Relaxed structures from a DFT study of an adlayer of SiH3 on Ni/Si-terminated NiSi(111)

They can include metastable forms and reference structures, such as a clean host or a free molecule. Learned potentials proposed many of the starting structures, and made any amorphous part.

A slab (H24Ni42Si56), relaxed in rev-vdW-DF2 with the first 51 atoms held:
122
Lattice="12.2077 0 0 -3.6401 9.4845 0 0 0 25" pbc="T T F"
Si 10.925 0.632 6
Si 5.643 3.794 6
Si 0.36 6.955 6
Ni 10.224 2.833 6.214
Ni 4.942 5.995 6.214
Ni -0.341 9.156 6.214
Si 5.426 0.475 6.349
Si 0.144 3.637 6.349
Si 7.069 6.798 6.349
Si 1.746 1.488 6.425
Si 8.671 4.65 6.425
Si 3.389 7.811 6.425
Ni 3.874 2.291 6.56
Ni -1.409 5.453 6.56
Ni 5.516 8.614 6.56
Si 8.455 1.331 6.774
Si 3.172 4.492 6.774
Si -2.11 7.654 6.774
Ni 6.365 2.25 7.511
Ni 1.083 5.412 7.511
Ni 8.008 8.573 7.511
Ni -0.119 1.743 7.78
Ni 6.806 4.905 7.78
Ni 1.523 8.066 7.78
Si 9.998 2.662 8.517
Si 4.716 5.824 8.517
Si -0.567 8.985 8.517
Ni 2.372 1.702 8.731
Ni 9.297 4.863 8.731
Ni 4.015 8.025 8.731
Si 6.102 0.357 8.942
Si 4.499 2.505 8.866
Si 0.82 3.518 8.942
Si -0.783 5.667 8.866
Si 7.745 6.68 8.942
Si 6.142 8.828 8.866
Ni 8.229 1.16 9.077
Ni 2.947 4.321 9.077
Ni -2.336 7.483 9.077
Si 0.603 0.2 9.291
Si 7.528 3.361 9.291
Si 2.246 6.522 9.291
Ni 10.721 1.119 10.028
Ni 5.438 4.28 10.028
Ni 0.156 7.441 10.028
Ni 4.236 0.612 10.296
Ni -1.046 3.773 10.296
Ni 5.879 6.934 10.296
Si 2.147 1.531 11.033
Si 9.072 4.692 11.033
Si 3.789 7.854 11.033
Ni 1.427 3.715 11.213
Ni 8.354 6.887 11.178
Ni 6.673 0.573 11.373
Si 8.849 1.347 11.385
Si 5.147 2.406 11.401
Si 3.574 4.543 11.417
Si -1.714 7.71 11.361
Si -0.124 5.553 11.463
Si 6.827 8.704 11.505
Ni 0.375 0.017 11.59
Ni 7.315 3.192 11.612
Ni 2.005 6.302 11.553
Si -0.356 2.242 11.845
Si 6.561 5.372 11.798
Si 1.33 8.524 11.869
Ni 2.893 0.009 12.552
Ni 9.775 3.167 12.583
Ni 4.451 6.286 12.717
Ni 3.242 2.653 12.785
Ni -2.028 5.82 12.765
Ni 4.932 8.905 12.832
Si 8.117 6.562 13.471
Ni 5.704 2.478 13.597
Si 1.247 3.596 13.57
Si 1.105 0.743 13.703
Ni 0.459 5.804 13.802
Si 2.547 6.771 13.763
Ni 7.545 8.882 13.829
Si 6.56 0.3 13.941
Si 9.501 1.198 13.88
Si -1.221 7.644 13.87
Si 7.865 3.003 13.973
Ni 6.398 5.113 14.048
Si 4.231 4.281 14.067
Ni -0.605 2.105 14.151
Ni 0.96 8.328 14.18
Si -1.261 4.358 14.279
Si 3.987 1.119 14.363
Si 5.726 7.382 14.377
Si -2.984 8.249 15.386
H 7.602 8.894 15.38
H 6.29 5.176 15.666
H -0.48 1.839 15.808
H 0.87 8.293 15.839
Si 7.53 4.181 15.947
Si 0.352 6.748 15.889
H 8.898 6.875 15.898
H 3.28 6.248 16.24
Si 6.87 0.302 16.279
Si -1.152 3.206 16.291
Si 3.494 4.767 16.256
Si 3.152 1.34 16.6
H 1.736 1.809 16.646
H 2.206 4.124 16.644
H 8.565 5.025 16.607
H -0.963 6.882 16.601
H -2.682 9.081 16.599
H 8.057 1.113 16.691
Si 5.916 7.643 16.771
H 3.363 8.405 16.836
H 1.295 6.266 16.936
H 5.68 0.899 16.957
H 9.829 2.753 17.007
H 6.841 3.333 16.965
H 7.232 7.025 17.112
H 6.016 9.088 17.133
H -0.129 3.719 17.249
H 3.243 0.04 17.325
H 4.535 4.491 17.292
H 3.97 2.331 17.357
H 4.914 6.973 17.643

A slab (H24Ni42Si56), relaxed in rev-vdW-DF2 with the first 51 atoms held:
122
Lattice="12.2077 0 0 -3.6401 9.4845 0 0 0 25" pbc="T T F"
Si 10.925 0.632 6
Si 5.643 3.794 6
Si 0.36 6.955 6
Ni 10.224 2.833 6.214
Ni 4.942 5.995 6.214
Ni -0.341 9.156 6.214
Si 5.426 0.475 6.349
Si 0.144 3.637 6.349
Si 7.069 6.798 6.349
Si 1.746 1.488 6.425
Si 8.671 4.65 6.425
Si 3.389 7.811 6.425
Ni 3.874 2.291 6.56
Ni -1.409 5.453 6.56
Ni 5.516 8.614 6.56
Si 8.455 1.331 6.774
Si 3.172 4.492 6.774
Si -2.11 7.654 6.774
Ni 6.365 2.25 7.511
Ni 1.083 5.412 7.511
Ni 8.008 8.573 7.511
Ni -0.119 1.743 7.78
Ni 6.806 4.905 7.78
Ni 1.523 8.066 7.78
Si 9.998 2.662 8.517
Si 4.716 5.824 8.517
Si -0.567 8.985 8.517
Ni 2.372 1.702 8.731
Ni 9.297 4.863 8.731
Ni 4.015 8.025 8.731
Si 6.102 0.357 8.942
Si 4.499 2.505 8.866
Si 0.82 3.518 8.942
Si -0.783 5.667 8.866
Si 7.745 6.68 8.942
Si 6.142 8.828 8.866
Ni 8.229 1.16 9.077
Ni 2.947 4.321 9.077
Ni -2.336 7.483 9.077
Si 0.603 0.2 9.291
Si 7.528 3.361 9.291
Si 2.246 6.522 9.291
Ni 10.721 1.119 10.028
Ni 5.438 4.28 10.028
Ni 0.156 7.441 10.028
Ni 4.236 0.612 10.296
Ni -1.046 3.773 10.296
Ni 5.879 6.934 10.296
Si 2.147 1.531 11.033
Si 9.072 4.692 11.033
Si 3.789 7.854 11.033
Ni 6.718 0.586 11.223
Ni 1.433 3.732 11.207
Ni 8.361 6.904 11.217
Si 8.864 1.406 11.408
Si 5.159 2.393 11.429
Si 3.575 4.54 11.428
Si -1.705 7.681 11.415
Si 6.787 8.721 11.411
Si -0.126 5.544 11.463
Ni 2.027 6.338 11.536
Ni 0.379 0.03 11.565
Ni 7.312 3.205 11.569
Si -0.332 2.233 11.812
Si 6.609 5.405 11.8
Si 1.338 8.553 11.777
Ni 9.734 3.149 12.721
Ni 4.452 6.311 12.674
Ni -0.823 9.45 12.652
Ni 3.263 2.655 12.823
Ni 4.902 9.006 12.787
Ni -2.015 5.819 12.867
Si 6.524 0.362 13.601
Ni 5.723 2.586 13.612
Si 1.236 3.526 13.562
Ni 0.51 5.749 13.633
Si 8.157 6.72 13.571
Ni 7.346 8.886 13.601
Si 2.563 6.648 13.849
Si 0.912 0.043 13.878
Si 7.823 3.296 13.923
Ni -0.544 1.976 14.029
Ni 6.355 5.191 14.014
Ni 1.102 8.31 13.96
Si 9.459 1.168 14.122
Si 4.182 4.367 14.096
Si -1.039 7.485 14.147
Si 4.125 1.065 14.3
Si 5.68 7.463 14.321
Si -1.116 4.272 14.383
H 11.426 1.991 15.611
H 6.16 5.327 15.593
Si 0.42 0.961 15.944
Si 7.456 4.411 15.936
H 2.034 3.528 16.172
Si 3.183 4.478 16.262
Si 8.907 1.454 16.414
H 8.427 5.365 16.527
Si -1.481 7.753 16.462
Si 4.449 1.029 16.665
H 7.474 1.221 16.729
H 2.619 5.801 16.668
Si 5.295 7.499 16.67
H 11.855 0.022 16.799
H 1.345 1.79 16.755
H 9.236 2.875 16.764
Si -0.855 4.421 16.789
H -1.434 9.212 16.782
H 5.568 1.973 16.935
H 9.375 7.266 16.87
H 6.764 3.631 16.998
H 0.412 5.162 17.037
H 4.209 8.424 17.108
H 1.272 9.142 17.054
H 4.927 6.14 17.159
H 9.747 0.638 17.339
H 4.098 4.003 17.349
H -0.422 7.162 17.329
H 6.589 7.83 17.342
H -0.696 3.084 17.435
H 3.312 1.433 17.54
H -1.948 5.117 17.524

A slab (H24Ni42Si56), relaxed in rev-vdW-DF2 with the first 51 atoms held:
122
Lattice="12.2077 0 0 -3.6401 9.4845 0 0 0 25" pbc="T T F"
Si 10.925 0.632 6
Si 5.643 3.794 6
Si 0.36 6.955 6
Ni 10.224 2.833 6.214
Ni 4.942 5.995 6.214
Ni -0.341 9.156 6.214
Si 5.426 0.475 6.349
Si 0.144 3.637 6.349
Si 7.069 6.798 6.349
Si 1.746 1.488 6.425
Si 8.671 4.65 6.425
Si 3.389 7.811 6.425
Ni 3.874 2.291 6.56
Ni -1.409 5.453 6.56
Ni 5.516 8.614 6.56
Si 8.455 1.331 6.774
Si 3.172 4.492 6.774
Si -2.11 7.654 6.774
Ni 6.365 2.25 7.511
Ni 1.083 5.412 7.511
Ni 8.008 8.573 7.511
Ni -0.119 1.743 7.78
Ni 6.806 4.905 7.78
Ni 1.523 8.066 7.78
Si 9.998 2.662 8.517
Si 4.716 5.824 8.517
Si -0.567 8.985 8.517
Ni 2.372 1.702 8.731
Ni 9.297 4.863 8.731
Ni 4.015 8.025 8.731
Si 6.102 0.357 8.942
Si 4.499 2.505 8.866
Si 0.82 3.518 8.942
Si -0.783 5.667 8.866
Si 7.745 6.68 8.942
Si 6.142 8.828 8.866
Ni 8.229 1.16 9.077
Ni 2.947 4.321 9.077
Ni -2.336 7.483 9.077
Si 0.603 0.2 9.291
Si 7.528 3.361 9.291
Si 2.246 6.522 9.291
Ni 10.721 1.119 10.028
Ni 5.438 4.28 10.028
Ni 0.156 7.441 10.028
Ni 4.236 0.612 10.296
Ni -1.046 3.773 10.296
Ni 5.879 6.934 10.296
Si 2.147 1.531 11.033
Si 9.072 4.692 11.033
Si 3.789 7.854 11.033
Ni 6.693 0.557 11.204
Ni 1.428 3.712 11.214
Ni 8.369 6.884 11.163
Si 8.855 1.387 11.4
Si 3.587 4.513 11.418
Si -1.708 7.709 11.38
Si 5.171 2.38 11.516
Si -0.128 5.559 11.458
Si 6.831 8.712 11.483
Ni 0.37 0.016 11.597
Ni 7.301 3.169 11.614
Ni 2.015 6.294 11.561
Si -0.338 2.251 11.849
Si 6.587 5.394 11.816
Si 1.286 8.496 11.798
Ni 2.868 0.007 12.569
Ni 9.762 3.19 12.632
Ni 4.481 6.295 12.664
Ni 4.934 8.966 12.747
Ni -2.018 5.854 12.804
Ni 3.307 2.668 12.881
Si 8.149 6.732 13.443
Si 6.461 0.102 13.489
Si 1.266 3.599 13.568
Si 1.069 0.726 13.718
Ni 0.481 5.803 13.758
Si 2.591 6.66 13.808
Ni 5.865 2.41 13.871
Si 7.906 3.639 13.855
Ni 7.499 8.942 13.87
Si 9.482 1.222 13.967
Si -1.241 7.665 13.975
Si 4.286 4.358 14.103
Ni 6.39 5.397 14.107
Ni 1 8.318 14.124
Ni -0.6 2.142 14.159
Si -1.215 4.386 14.302
Si 3.925 1.067 14.402
Si 5.512 7.569 14.395
Si 7.535 1.553 15.399
H 5.926 2.319 15.436
H 7.427 8.877 15.413
Si -3.057 8.429 15.485
H 7.009 0.151 15.68
H 6.356 5.675 15.682
H -0.487 1.859 15.829
Si 0.616 6.716 15.847
H 1.097 8.286 15.769
Si 7.586 4.612 15.974
H 8.873 7.168 16.235
Si -1.055 3.265 16.32
Si 3.657 4.455 16.368
H 2.233 4.082 16.599
H 8.692 5.406 16.563
H -2.849 9.464 16.556
Si 3.462 0.929 16.745
H -0.637 6.768 16.673
Si 5.175 8.084 16.718
H 7.855 2.041 16.779
H 1.705 6.32 16.785
H 3.929 5.79 16.972
H 5.672 9.477 16.961
H 9.943 2.908 17.113
H 4.515 3.485 17.117
H 6.845 3.908 17.054
H -0.649 9.048 17.098
H 0.044 3.749 17.205
H 2.468 1.897 17.294
H 3.797 7.985 17.283
H 4.793 1.115 17.41
H 6.081 7.17 17.486

A slab (H24Ni42Si56), relaxed in rev-vdW-DF2 with the first 51 atoms held:
122
Lattice="12.2077 0 0 -3.6401 9.4845 0 0 0 25" pbc="T T F"
Si 10.925 0.632 6
Si 5.643 3.794 6
Si 0.36 6.955 6
Ni 10.224 2.833 6.214
Ni 4.942 5.995 6.214
Ni -0.341 9.156 6.214
Si 5.426 0.475 6.349
Si 0.144 3.637 6.349
Si 7.069 6.798 6.349
Si 1.746 1.488 6.425
Si 8.671 4.65 6.425
Si 3.389 7.811 6.425
Ni 3.874 2.291 6.56
Ni -1.409 5.453 6.56
Ni 5.516 8.614 6.56
Si 8.455 1.331 6.774
Si 3.172 4.492 6.774
Si -2.11 7.654 6.774
Ni 6.365 2.25 7.511
Ni 1.083 5.412 7.511
Ni 8.008 8.573 7.511
Ni -0.119 1.743 7.78
Ni 6.806 4.905 7.78
Ni 1.523 8.066 7.78
Si 9.998 2.662 8.517
Si 4.716 5.824 8.517
Si -0.567 8.985 8.517
Ni 2.372 1.702 8.731
Ni 9.297 4.863 8.731
Ni 4.015 8.025 8.731
Si 6.102 0.357 8.942
Si 4.499 2.505 8.866
Si 0.82 3.518 8.942
Si -0.783 5.667 8.866
Si 7.745 6.68 8.942
Si 6.142 8.828 8.866
Ni 8.229 1.16 9.077
Ni 2.947 4.321 9.077
Ni -2.336 7.483 9.077
Si 0.603 0.2 9.291
Si 7.528 3.361 9.291
Si 2.246 6.522 9.291
Ni 10.721 1.119 10.028
Ni 5.438 4.28 10.028
Ni 0.156 7.441 10.028
Ni 4.236 0.612 10.296
Ni -1.046 3.773 10.296
Ni 5.879 6.934 10.296
Si 2.147 1.531 11.033
Si 9.072 4.692 11.033
Si 3.789 7.854 11.033
Ni 1.422 3.717 11.204
Ni 8.358 6.892 11.173
Ni 6.681 0.574 11.373
Si 8.858 1.348 11.393
Si 5.157 2.408 11.382
Si 3.547 4.565 11.364
Si -1.716 7.725 11.353
Si -0.117 5.554 11.454
Si 6.831 8.702 11.517
Ni 0.37 0.027 11.593
Ni 7.325 3.192 11.612
Ni 2.012 6.33 11.625
Si -0.357 2.248 11.847
Si 6.589 5.382 11.792
Si 1.332 8.542 11.857
Ni 2.898 0.014 12.563
Ni 9.774 3.168 12.589
Ni 4.435 6.29 12.707
Ni 3.248 2.647 12.776
Ni -2.028 5.831 12.753
Ni 4.931 8.912 12.834
Si 1.234 3.614 13.542
Si 8.134 6.595 13.472
Ni 5.746 2.433 13.561
Si 1.106 0.747 13.703
Ni 0.387 5.816 13.784
Si 9.51 1.197 13.898
Si 4.347 4.249 13.878
Si -1.237 7.66 13.863
Ni 7.555 8.897 13.854
Si 6.602 0.275 13.992
Si 7.879 2.996 13.993
Ni 6.425 5.137 14.048
Si 2.575 6.657 13.974
Ni 0.996 8.327 14.145
Ni -0.594 2.119 14.157
Si -1.292 4.359 14.281
Si 4.023 1.117 14.352
Si 5.73 7.399 14.365
H 3.935 4.307 15.426
Si -2.951 8.271 15.414
H 7.639 8.904 15.413
H 6.232 5.167 15.655
H -0.449 1.874 15.817
Si 0.28 6.812 15.813
H 0.871 8.321 15.822
Si 7.479 4.176 15.96
Si 2.719 5.367 16
H 8.955 6.907 15.965
H 1.856 4.176 16.233
Si 6.87 0.312 16.34
Si -1.201 3.204 16.29
Si 3.226 1.534 16.567
H 1.789 1.944 16.579
H -2.586 9.133 16.591
H 8.494 5.014 16.661
Si 5.929 7.646 16.75
H 8.039 1.121 16.801
H 1.447 6.366 16.781
H -0.825 6.867 16.826
H 3.332 8.423 16.931
H 5.659 0.92 16.971
H 9.775 2.703 16.964
H 6.75 3.335 16.956
H 7.255 7.053 17.09
H 5.986 9.084 17.141
H 4.008 2.658 17.174
H 3.568 5.623 17.206
H -0.234 3.738 17.296
H 3.361 0.331 17.442
H 4.943 6.928 17.602

A slab (H27Ni42Si57), relaxed in rev-vdW-DF2 with the first 51 atoms held:
126
Lattice="12.2077 0 0 -3.6401 9.4845 0 0 0 25" pbc="T T F"
Si 10.925 0.632 6
Si 5.643 3.794 6
Si 0.36 6.955 6
Ni 10.224 2.833 6.214
Ni 4.942 5.995 6.214
Ni -0.341 9.156 6.214
Si 5.426 0.475 6.349
Si 0.144 3.637 6.349
Si 7.069 6.798 6.349
Si 1.746 1.488 6.425
Si 8.671 4.65 6.425
Si 3.389 7.811 6.425
Ni 3.874 2.291 6.56
Ni -1.409 5.453 6.56
Ni 5.516 8.614 6.56
Si 8.455 1.331 6.774
Si 3.172 4.492 6.774
Si -2.11 7.654 6.774
Ni 6.365 2.25 7.511
Ni 1.083 5.412 7.511
Ni 8.008 8.573 7.511
Ni -0.119 1.743 7.78
Ni 6.806 4.905 7.78
Ni 1.523 8.066 7.78
Si 9.998 2.662 8.517
Si 4.716 5.824 8.517
Si -0.567 8.985 8.517
Ni 2.372 1.702 8.731
Ni 9.297 4.863 8.731
Ni 4.015 8.025 8.731
Si 6.102 0.357 8.942
Si 4.499 2.505 8.866
Si 0.82 3.518 8.942
Si -0.783 5.667 8.866
Si 7.745 6.68 8.942
Si 6.142 8.828 8.866
Ni 8.229 1.16 9.077
Ni 2.947 4.321 9.077
Ni -2.336 7.483 9.077
Si 0.603 0.2 9.291
Si 7.528 3.361 9.291
Si 2.246 6.522 9.291
Ni 10.721 1.119 10.028
Ni 5.438 4.28 10.028
Ni 0.156 7.441 10.028
Ni 4.236 0.612 10.296
Ni -1.046 3.773 10.296
Ni 5.879 6.934 10.296
Si 2.147 1.531 11.033
Si 9.072 4.692 11.033
Si 3.789 7.854 11.033
Ni 6.723 0.584 11.205
Ni 1.441 3.745 11.205
Ni 8.366 6.907 11.205
Si 8.86 1.392 11.41
Si 5.148 2.392 11.431
Si 3.577 4.553 11.41
Si -0.135 5.553 11.431
Si -1.705 7.715 11.41
Si 6.79 8.714 11.431
Ni 0.381 0.045 11.567
Ni 7.306 3.206 11.567
Ni 2.024 6.368 11.567
Si -0.323 2.245 11.799
Si 6.602 5.406 11.799
Si 1.32 8.568 11.799
Ni 9.73 3.148 12.688
Ni 4.448 6.309 12.688
Ni -0.835 9.471 12.688
Ni 3.252 2.676 12.837
Ni -2.03 5.837 12.837
Ni 4.895 8.998 12.837
Si 6.515 0.422 13.548
Si 1.232 3.583 13.548
Si 8.158 6.745 13.548
Ni 5.715 2.603 13.607
Ni 0.432 5.764 13.607
Ni 7.358 8.925 13.607
Si 0.902 0.097 13.907
Si 7.827 3.257 13.907
Si 2.544 6.419 13.906
Ni -0.565 2.022 14.006
Ni 6.36 5.183 14.006
Ni 1.077 8.346 14.006
Si 9.451 1.182 14.144
Si 4.169 4.344 14.143
Si -1.114 7.505 14.144
Si 4.108 1.129 14.357
Si -1.175 4.291 14.357
Si 5.75 7.452 14.357
H -0.753 2.093 15.576
H 6.172 5.254 15.576
H 0.891 8.416 15.576
Si 0.632 1.292 15.877
Si 7.557 4.452 15.877
Si 2.275 7.614 15.877
H 1.605 2.303 16.36
H 8.529 5.463 16.361
H 3.247 8.624 16.36
Si 9.02 1.526 16.456
Si 3.738 4.686 16.456
Si -1.544 7.849 16.456
H 9.256 2.989 16.69
H 3.974 6.15 16.69
H -1.309 9.312 16.689
Si 4.409 1.32 16.753
Si -0.874 4.482 16.753
Si 6.051 7.643 16.753
H 7.639 1.202 16.91
H 5.696 2.043 16.944
H 2.356 4.364 16.909
H 0.413 5.205 16.944
H 9.282 7.525 16.91
H 7.338 8.367 16.944
H 0.039 0.549 17.021
H 6.962 3.709 17.02
H 1.682 6.87 17.02
H 10.007 0.873 17.36
H -0.698 3.158 17.425
H 4.724 4.033 17.36
H 6.228 6.32 17.425
H -0.557 7.198 17.361
H 0.946 9.481 17.425
H 3.343 2.037 17.508
H -1.939 5.2 17.508
H 4.986 8.361 17.508

A slab (H27Ni42Si57), relaxed in rev-vdW-DF2 with the first 51 atoms held:
126
Lattice="12.2077 0 0 -3.6401 9.4845 0 0 0 25" pbc="T T F"
Si 10.925 0.632 6
Si 5.643 3.794 6
Si 0.36 6.955 6
Ni 10.224 2.833 6.214
Ni 4.942 5.995 6.214
Ni -0.341 9.156 6.214
Si 5.426 0.475 6.349
Si 0.144 3.637 6.349
Si 7.069 6.798 6.349
Si 1.746 1.488 6.425
Si 8.671 4.65 6.425
Si 3.389 7.811 6.425
Ni 3.874 2.291 6.56
Ni -1.409 5.453 6.56
Ni 5.516 8.614 6.56
Si 8.455 1.331 6.774
Si 3.172 4.492 6.774
Si -2.11 7.654 6.774
Ni 6.365 2.25 7.511
Ni 1.083 5.412 7.511
Ni 8.008 8.573 7.511
Ni -0.119 1.743 7.78
Ni 6.806 4.905 7.78
Ni 1.523 8.066 7.78
Si 9.998 2.662 8.517
Si 4.716 5.824 8.517
Si -0.567 8.985 8.517
Ni 2.372 1.702 8.731
Ni 9.297 4.863 8.731
Ni 4.015 8.025 8.731
Si 6.102 0.357 8.942
Si 4.499 2.505 8.866
Si 0.82 3.518 8.942
Si -0.783 5.667 8.866
Si 7.745 6.68 8.942
Si 6.142 8.828 8.866
Ni 8.229 1.16 9.077
Ni 2.947 4.321 9.077
Ni -2.336 7.483 9.077
Si 0.603 0.2 9.291
Si 7.528 3.361 9.291
Si 2.246 6.522 9.291
Ni 10.721 1.119 10.028
Ni 5.438 4.28 10.028
Ni 0.156 7.441 10.028
Ni 4.236 0.612 10.296
Ni -1.046 3.773 10.296
Ni 5.879 6.934 10.296
Si 2.147 1.531 11.033
Si 9.072 4.692 11.033
Si 3.789 7.854 11.033
Ni 6.701 0.556 11.266
Ni 1.418 3.717 11.265
Ni 8.344 6.879 11.264
Si 8.871 1.343 11.417
Si 3.588 4.505 11.417
Si -1.694 7.667 11.418
Si 5.183 2.388 11.458
Si -0.099 5.549 11.458
Si 6.826 8.711 11.458
Ni 7.325 3.136 11.588
Ni 2.042 6.297 11.588
Ni -3.24 9.459 11.588
Si -0.365 2.196 11.796
Si 6.56 5.357 11.795
Si 1.277 8.518 11.796
Ni 9.762 3.146 12.584
Ni 4.48 6.307 12.584
Ni -0.803 9.469 12.585
Ni 3.308 2.595 12.78
Ni -1.974 5.757 12.78
Ni 4.951 8.917 12.779
Si 6.518 0.135 13.636
Si 1.234 3.297 13.634
Si 8.16 6.459 13.634
Si 1.003 0.575 13.806
Ni 5.867 2.461 13.762
Si 7.929 3.739 13.807
Ni 0.584 5.622 13.762
Si 2.646 6.899 13.805
Ni 7.509 8.783 13.762
Si 9.511 1.185 13.982
Si 4.228 4.347 13.983
Si -1.054 7.509 13.983
Ni -0.65 2.086 14.117
Ni 6.275 5.248 14.115
Ni 0.993 8.409 14.116
Si 3.931 1.11 14.426
Si -1.352 4.271 14.425
Si 5.573 7.433 14.426
H 7.01 0.302 15.35
Si 7.579 1.813 15.285
H 5.783 2.285 15.286
Si 2.296 4.973 15.287
H 0.504 5.448 15.288
Si -2.987 8.133 15.287
H 7.425 8.607 15.287
H 1.727 3.465 15.354
H 8.652 6.626 15.353
Si 11.36 1.907 16.403
Si 6.08 5.071 16.402
Si 0.797 8.232 16.403
H 8.876 0.173 16.627
H 3.598 3.336 16.627
H -1.682 6.497 16.626
Si 3.473 1.845 16.662
H 7.622 2.188 16.729
Si -1.809 5.007 16.662
H 2.344 5.354 16.73
Si 5.113 8.167 16.663
H -2.942 8.513 16.73
H 11.415 0.513 16.937
H 6.141 3.677 16.936
H 0.855 6.839 16.939
H 10.097 2.463 17.001
H 4.818 5.623 17.003
H -0.466 8.787 17.002
H 0.272 2.643 17.069
H 7.2 5.809 17.064
H 1.916 8.971 17.067
H 2.142 1.49 17.225
H 9.066 4.653 17.222
H 3.782 7.809 17.223
H 4.559 1.416 17.587
H -0.724 4.575 17.586
H 6.199 7.739 17.588

A slab (H27Ni42Si57), relaxed in rev-vdW-DF2 with the first 51 atoms held:
126
Lattice="12.2077 0 0 -3.6401 9.4845 0 0 0 25" pbc="T T F"
Si 10.925 0.632 6
Si 5.643 3.794 6
Si 0.36 6.955 6
Ni 10.224 2.833 6.214
Ni 4.942 5.995 6.214
Ni -0.341 9.156 6.214
Si 5.426 0.475 6.349
Si 0.144 3.637 6.349
Si 7.069 6.798 6.349
Si 1.746 1.488 6.425
Si 8.671 4.65 6.425
Si 3.389 7.811 6.425
Ni 3.874 2.291 6.56
Ni -1.409 5.453 6.56
Ni 5.516 8.614 6.56
Si 8.455 1.331 6.774
Si 3.172 4.492 6.774
Si -2.11 7.654 6.774
Ni 6.365 2.25 7.511
Ni 1.083 5.412 7.511
Ni 8.008 8.573 7.511
Ni -0.119 1.743 7.78
Ni 6.806 4.905 7.78
Ni 1.523 8.066 7.78
Si 9.998 2.662 8.517
Si 4.716 5.824 8.517
Si -0.567 8.985 8.517
Ni 2.372 1.702 8.731
Ni 9.297 4.863 8.731
Ni 4.015 8.025 8.731
Si 6.102 0.357 8.942
Si 4.499 2.505 8.866
Si 0.82 3.518 8.942
Si -0.783 5.667 8.866
Si 7.745 6.68 8.942
Si 6.142 8.828 8.866
Ni 8.229 1.16 9.077
Ni 2.947 4.321 9.077
Ni -2.336 7.483 9.077
Si 0.603 0.2 9.291
Si 7.528 3.361 9.291
Si 2.246 6.522 9.291
Ni 10.721 1.119 10.028
Ni 5.438 4.28 10.028
Ni 0.156 7.441 10.028
Ni 4.236 0.612 10.296
Ni -1.046 3.773 10.296
Ni 5.879 6.934 10.296
Si 2.147 1.531 11.033
Si 9.072 4.692 11.033
Si 3.789 7.854 11.033
Ni 6.722 0.584 11.207
Ni 1.441 3.749 11.195
Ni 8.355 6.903 11.215
Si 8.861 1.379 11.413
Si 5.139 2.395 11.426
Si 3.58 4.572 11.406
Si -0.131 5.553 11.432
Si -1.714 7.705 11.405
Si 6.801 8.712 11.441
Ni 0.388 0.047 11.567
Ni 7.301 3.196 11.56
Ni 2.021 6.369 11.573
Si -0.325 2.245 11.788
Si 6.586 5.399 11.819
Si 1.334 8.573 11.808
Ni 9.73 3.141 12.69
Ni 4.441 6.311 12.721
Ni -0.828 9.473 12.653
Ni 3.234 2.698 12.814
Ni -2.03 5.825 12.82
Ni 4.914 8.982 12.848
Si 1.215 3.607 13.526
Si 6.523 0.423 13.561
Ni 5.697 2.597 13.607
Ni 0.418 5.769 13.627
Si 8.152 6.692 13.562
Ni 7.413 8.907 13.619
Si 0.948 0.17 13.92
Si 7.825 3.255 13.874
Si 2.527 6.444 13.922
Ni -0.575 2.027 13.994
Ni 6.361 5.155 14.039
Ni 1.076 8.371 14.027
Si 9.472 1.158 14.144
Si -1.098 7.535 14.081
Si 4.149 4.341 14.168
Si 4.053 1.154 14.309
Si -1.199 4.295 14.379
Si 5.792 7.441 14.374
H -0.762 2.005 15.553
H 6.151 5.178 15.628
H 0.879 8.468 15.613
Si 0.821 1.586 15.773
Si 2.216 7.589 15.924
H 1.652 2.803 16.002
Si 7.331 4.127 15.953
H 9.145 6.462 16.177
Si -1.991 7.496 16.278
Si 9.028 1.438 16.459
Si 3.737 4.73 16.495
H 3.22 8.541 16.456
Si 3.956 1.128 16.693
H 9.124 2.905 16.748
H 4.005 6.202 16.651
H 6.563 3.165 16.782
Si -0.931 4.393 16.81
H 8.237 4.947 16.79
Si 6.118 7.63 16.763
H 7.683 0.988 16.917
H -2.651 8.68 16.868
H 2.355 4.492 16.992
H 1.561 6.834 17.027
H 7.394 8.375 16.957
H 0.479 1.015 17.11
H 0.283 5.219 17.066
H 5.371 0.961 17.15
H -0.454 9.43 17.185
H 10.097 0.862 17.325
H -0.937 7.095 17.257
H 3.379 2.3 17.405
H -0.618 3.043 17.369
H 4.708 4.098 17.433
H 6.306 6.307 17.427
H 5.044 8.331 17.521
H 10.151 4.907 17.636
